Relaxed crystal structures

Pr3MnBi5 (P63/mcm), relaxed in r2SCAN:
{"group": "P6_3/mcm", "cell": {"a": 9.739, "c": 6.506}, "sites": [["Pr", "6g", 0.3776, 0, 0.25], ["Mn", "2b", 0, 0, 0], ["Bi", "4d", "1/3", "2/3", 0], ["Bi", "6g", 0.7448, 0, 0.25]]}

Pr3MgBi5 (P63/mcm), relaxed in r2SCAN:
{"group": "P6_3/mcm", "cell": {"a": 9.79, "c": 6.54}, "sites": [["Pr", "6g", 0.38, 0, 0.25], ["Mg", "2b", 0, 0, 0], ["Bi", "4d", "1/3", "2/3", 0], ["Bi", "6g", 0.7343, 0, 0.25]]}

Pr3ZnBi5 (P63/mcm), relaxed in r2SCAN:
{"group": "P6_3/mcm", "cell": {"a": 9.728, "c": 6.553}, "sites": [["Pr", "6g", 0.3796, 0, 0.25], ["Zn", "2b", 0, 0, 0], ["Bi", "4d", "1/3", "2/3", 0], ["Bi", "6g", 0.7411, 0, 0.25]]}

Pr3ScBi5 (P63/mcm), relaxed in r2SCAN:
{"group": "P6_3/mcm", "cell": {"a": 9.776, "c": 6.575}, "sites": [["Pr", "6g", 0.3805, 0, 0.25], ["Sc", "2b", 0, 0, 0], ["Bi", "4d", "1/3", "2/3", 0], ["Bi", "6g", 0.7397, 0, 0.25]]}

Pr5CuBi3 (P63/mcm), relaxed in r2SCAN:
{"group": "P6_3/mcm", "cell": {"a": 9.711, "c": 6.631}, "sites": [["Pr", "6g", 0.2549, 0, 0.25], ["Cu", "2b", 0, 0, 0], ["Pr", "4d", "1/3", "2/3", 0], ["Bi", "6g", 0.6163, 0, 0.25]]}

Pr3Au5In (P63/mcm), relaxed in r2SCAN:
{"group": "P6_3/mcm", "cell": {"a": 8.906, "c": 6.292}, "sites": [["Pr", "6g", 0.3581, 0, 0.25], ["In", "2b", 0, 0, 0], ["Au", "4d", "1/3", "2/3", 0], ["Au", "6g", 0.6961, 0, 0.25]]}

Pr3MgAu5 (P63/mcm), relaxed in r2SCAN:
{"group": "P6_3/mcm", "cell": {"a": 8.874, "c": 6.297}, "sites": [["Pr", "6g", 0.3708, 0, 0.25], ["Mg", "2b", 0, 0, 0], ["Au", "4d", "1/3", "2/3", 0], ["Au", "6g", 0.7168, 0, 0.25]]}

Pr3Lu2Au4 (P63/mcm), relaxed in r2SCAN:
{"group": "P6_3/mcm", "cell": {"a": 9.017, "c": 6.586}, "sites": [["Pr", "6g", 0.2856, 0, 0.25], ["Au", "2b", 0, 0, 0], ["Lu", "4d", "1/3", "2/3", 0], ["Au", "6g", 0.6081, 0, 0.25]]}

La3Pr2Au4 (P63/mcm), relaxed in r2SCAN:
{"group": "P6_3/mcm", "cell": {"a": 8.98, "c": 7.396}, "sites": [["La", "6g", 0.2712, 0, 0.25], ["Au", "2b", 0, 0, 0], ["Pr", "4d", "1/3", "2/3", 0], ["Au", "6g", 0.6063, 0, 0.25]]}

Pr2Dy3Au4 (P63/mcm), relaxed in r2SCAN:
{"group": "P6_3/mcm", "cell": {"a": 8.623, "c": 7.332}, "sites": [["Dy", "6g", 0.2595, 0, 0.25], ["Au", "2b", 0, 0, 0], ["Pr", "4d", "1/3", "2/3", 0], ["Au", "6g", 0.6023, 0, 0.25]]}

Pr2Lu3Au4 (P63/mcm), relaxed in r2SCAN:
{"group": "P6_3/mcm", "cell": {"a": 8.432, "c": 7.517}, "sites": [["Lu", "6g", 0.255, 0, 0.25], ["Au", "2b", 0, 0, 0], ["Pr", "4d", "1/3", "2/3", 0], ["Au", "6g", 0.5997, 0, 0.25]]}

Pr3Sm2Au4 (P63/mcm), relaxed in r2SCAN:
{"group": "P6_3/mcm", "cell": {"a": 8.98, "c": 7.029}, "sites": [["Pr", "6g", 0.2736, 0, 0.25], ["Au", "2b", 0, 0, 0], ["Sm", "4d", "1/3", "2/3", 0], ["Au", "6g", 0.6053, 0, 0.25]]}

Pr5Pt3Au (P63/mcm), relaxed in r2SCAN:
{"group": "P6_3/mcm", "cell": {"a": 8.73, "c": 7.158}, "sites": [["Pr", "6g", 0.277, 0, 0.25], ["Au", "2b", 0, 0, 0], ["Pr", "4d", "1/3", "2/3", 0], ["Pt", "6g", 0.6116, 0, 0.25]]}
